Orthorhombic LaCu4Ga from first principles

This crystal was derived from YCu4Ga (Cmmm; itself a constructed crystal) by replacing Y by La.

We optimised the atoms and lattice with plane-wave r2SCAN, keeping the symmetry. For comparison we relaxed it with PBEsol.

Computing times, on virtual CPUs of a shared AMD EPYC server
Method | k-points | One run
r2SCAN | 8×8×9 | 63 s on 1 CPU
PBEsol | 8×8×9 | 33 s on 1 CPU
r2SCAN+SOC | 8×8×9 | 92 s on 2 CPUs
HSE06 | 7×7×7 | 67 s on 4 CPUs
One run is the wall time to compute the 6-atom cell from scratch, at fixed geometry with those k-points, plus any analysis of its bands, orbitals and charges, which differs between methods.

The plasma energy is the unscreened one, from the bands' slopes on the Fermi surface, which was sampled on a fine grid of its own, and not on the k-mesh. It is not the plasmon's energy, which is shifted by transitions between bands. Among metals that have been measured, Drude fits to optical data mostly come within 10% of such values for simple and noble metals. They are up to about 40% lower for transition metals and their compounds, and lower still for strongly correlated ones. The mean over directions is a root mean square. The resistivity is only the part that phonons cause in a perfect, ordered crystal, by the Boltzmann equation with harmonic phonons and no thermal expansion. In tests, half of 74 compounds measured 1.1 to 2 times r2SCAN's value, or 1.2 to 2.1 times PBEsol's, in part from their defects. A quarter measured more, carbides often several times as much, and a few about a third less than was computed. The mean over directions is the inverse of the mean conductivity, and is near a polycrystal's value.

Property | Method and value
Formation energy (eV/atom) | r2SCAN gives −0.276, PBEsol gives −0.267
Volume per atom (Å³) | r2SCAN gives 16.11, PBEsol gives 15.72
Resistivity from phonons at 300 K (mean over directions), in μΩ cm | r2SCAN gives 19.9, PBEsol gives 19.7
Drude plasma energy (mean over directions), in eV | r2SCAN gives 5.07, PBEsol gives 4.89

It has no band gap in r2SCAN. It has none in HSE06 either.

At 0 K, r2SCAN finds no imaginary vibration in a supercell of 72 atoms.

The crystal is orthorhombic (Cmmm). Its primitive cell in fractional coordinates:
a, b, c = 5.175, 5.175, 4.146 Å; α, β, γ = 90°, 90°, 119.51°
Cu 0 0.5 0.5
Cu 0.5 0 0.5
Cu 0.669 0.331 0
Cu 0.331 0.669 0
Ga 0.5 0.5 0.5
La 0 0 0